Relaxed surfaces of Cu2V6O15 (P-1)

Miller indices refer to the conventional cell with roughly a = 3.7 Å, b = 7.9 Å, c = 10.2 Å, alpha = 105.5°, beta = 90.4°, gamma = 103.3°. A slab's termination, or an adsorbate's site, needn't be the most stable one. Unless it was free, the lattice is the bulk crystal's, which may come from another functional.

A (010) slab with H added as an adsorbate (8 Cu, 1 H, 60 O and 24 V atoms, net moment 4 μB), relaxed in r2SCAN with the first 70 atoms held:
93
Lattice="7.251 0 0 -0.0737 10.0356 0 0 0 28.9414" pbc="T T F"
O 1.781 6.823 5.527
O 5.407 6.823 5.527
V 3.499 7.135 6.046
V 7.124 7.135 6.046
O 3.531 8.856 6.064
O 7.156 8.856 6.064
O 1.776 0.805 6.851
O 5.401 0.805 6.851
V 3.589 0.294 7.158
V 7.215 0.294 7.158
O 3.587 2.234 7.535
O 7.212 2.234 7.535
O 3.547 6.62 7.598
O 7.172 6.62 7.598
V 1.775 2.487 8.046
V 5.401 2.487 8.046
O 1.767 4.157 8.046
O 5.392 4.157 8.046
O 3.508 9.63 8.617
O 7.134 9.63 8.617
Cu 3.581 5.108 8.708
Cu 7.207 5.108 8.708
O 1.778 1.976 9.633
O 5.404 1.976 9.633
Cu 0.323 8.743 10.141
Cu 3.948 8.743 10.141
O -0.033 4.401 10.462
O 3.593 4.401 10.462
O -0.046 7.163 11.03
O 3.58 7.163 11.03
O 1.706 9.71 11.155
O 5.332 9.71 11.155
V 1.79 1.308 11.43
V 5.415 1.308 11.43
O 3.598 1.791 11.531
O 7.223 1.791 11.531
V 3.595 3.725 11.936
V 7.221 3.725 11.936
O 1.782 3.32 12.285
O 5.407 3.32 12.285
V 3.556 7.072 12.657
V 7.181 7.072 12.657
O 3.579 5.281 13.018
O 7.204 5.281 13.018
O 1.746 7.358 13.128
O 5.371 7.358 13.128
O 3.558 8.92 13.314
O 7.184 8.92 13.314
O 1.799 0.962 13.424
O 5.424 0.962 13.424
V 1.748 9.207 13.784
V 5.374 9.207 13.784
O 3.596 2.922 14.156
O 7.221 2.922 14.156
V 1.783 2.517 14.505
V 5.408 2.517 14.505
O 1.78 4.452 14.911
O 5.406 4.452 14.911
V 3.588 4.935 15.012
V 7.213 4.935 15.012
O -0.028 6.568 15.287
O 3.598 6.568 15.287
O 1.724 9.115 15.411
O 5.35 9.115 15.411
O 1.785 1.842 15.98
O 5.41 1.842 15.98
Cu 1.356 7.535 16.301
Cu 4.981 7.535 16.301
O -0.026 4.267 16.809
O 3.599 4.267 16.809
Cu 5.688 0.959 17.58
Cu 1.771 1.091 17.705
O 1.763 6.634 17.822
O 5.457 6.623 17.803
O 0.001 2.036 18.341
V -0.025 3.71 18.388
V 3.596 3.863 18.417
O 3.516 1.951 18.553
O 5.438 9.57 18.744
O 1.69 9.571 18.764
O 1.73 4 18.948
O 5.461 3.975 18.948
V 1.753 5.935 19.28
V 5.441 5.925 19.264
H 3.714 1.485 19.379
O 3.594 5.423 19.557
O -0.033 5.513 19.619
V 1.704 9.13 20.337
V 5.356 9.121 20.321
O 1.803 7.422 20.39
O 5.342 7.415 20.37
O 3.635 9.563 20.784
O -0.025 9.442 20.858

A (010) slab (8 Cu, 60 O and 24 V atoms, net moment 3.2 μB), relaxed in r2SCAN with the first 70 atoms held:
92
Lattice="7.251 0 0 -0.0737 10.0356 0 0 0 28.9414" pbc="T T F"
O 1.781 6.823 5.527
O 5.407 6.823 5.527
V 3.499 7.135 6.046
V 7.124 7.135 6.046
O 3.531 8.856 6.064
O 7.156 8.856 6.064
O 1.776 0.805 6.851
O 5.401 0.805 6.851
V 3.589 0.294 7.158
V 7.215 0.294 7.158
O 3.587 2.234 7.535
O 7.212 2.234 7.535
O 3.547 6.62 7.598
O 7.172 6.62 7.598
V 1.775 2.487 8.046
V 5.401 2.487 8.046
O 1.767 4.157 8.046
O 5.392 4.157 8.046
O 3.508 9.63 8.617
O 7.134 9.63 8.617
Cu 3.581 5.108 8.708
Cu 7.207 5.108 8.708
O 1.778 1.976 9.633
O 5.404 1.976 9.633
Cu 0.323 8.743 10.141
Cu 3.948 8.743 10.141
O -0.033 4.401 10.462
O 3.593 4.401 10.462
O -0.046 7.163 11.03
O 3.58 7.163 11.03
O 1.706 9.71 11.155
O 5.332 9.71 11.155
V 1.79 1.308 11.43
V 5.415 1.308 11.43
O 3.598 1.791 11.531
O 7.223 1.791 11.531
V 3.595 3.725 11.936
V 7.221 3.725 11.936
O 1.782 3.32 12.285
O 5.407 3.32 12.285
V 3.556 7.072 12.657
V 7.181 7.072 12.657
O 3.579 5.281 13.018
O 7.204 5.281 13.018
O 1.746 7.358 13.128
O 5.371 7.358 13.128
O 3.558 8.92 13.314
O 7.184 8.92 13.314
O 1.799 0.962 13.424
O 5.424 0.962 13.424
V 1.748 9.207 13.784
V 5.374 9.207 13.784
O 3.596 2.922 14.156
O 7.221 2.922 14.156
V 1.783 2.517 14.505
V 5.408 2.517 14.505
O 1.78 4.452 14.911
O 5.406 4.452 14.911
V 3.588 4.935 15.012
V 7.213 4.935 15.012
O -0.028 6.568 15.287
O 3.598 6.568 15.287
O 1.724 9.115 15.411
O 5.35 9.115 15.411
O 1.785 1.842 15.98
O 5.41 1.842 15.98
Cu 1.356 7.535 16.301
Cu 4.981 7.535 16.301
O -0.026 4.267 16.809
O 3.599 4.267 16.809
Cu 5.441 1.127 17.726
Cu 1.819 1.154 17.743
O 1.82 6.671 17.827
O 5.413 6.659 17.836
O 3.598 2.093 18.406
O 7.231 2.093 18.404
V -0.024 3.763 18.396
V 3.603 3.763 18.396
O 5.375 9.651 18.83
O 1.788 4.033 18.916
O 5.416 4.017 18.896
O 1.735 9.701 18.882
V 1.796 5.969 19.284
V 5.417 5.972 19.302
O 3.634 5.437 19.591
O 7.196 5.45 19.579
O 5.395 7.391 20.394
O 1.756 7.465 20.387
V 5.352 9.149 20.389
V 1.684 9.169 20.423
O -0.065 9.473 20.933
O 3.692 9.47 20.932
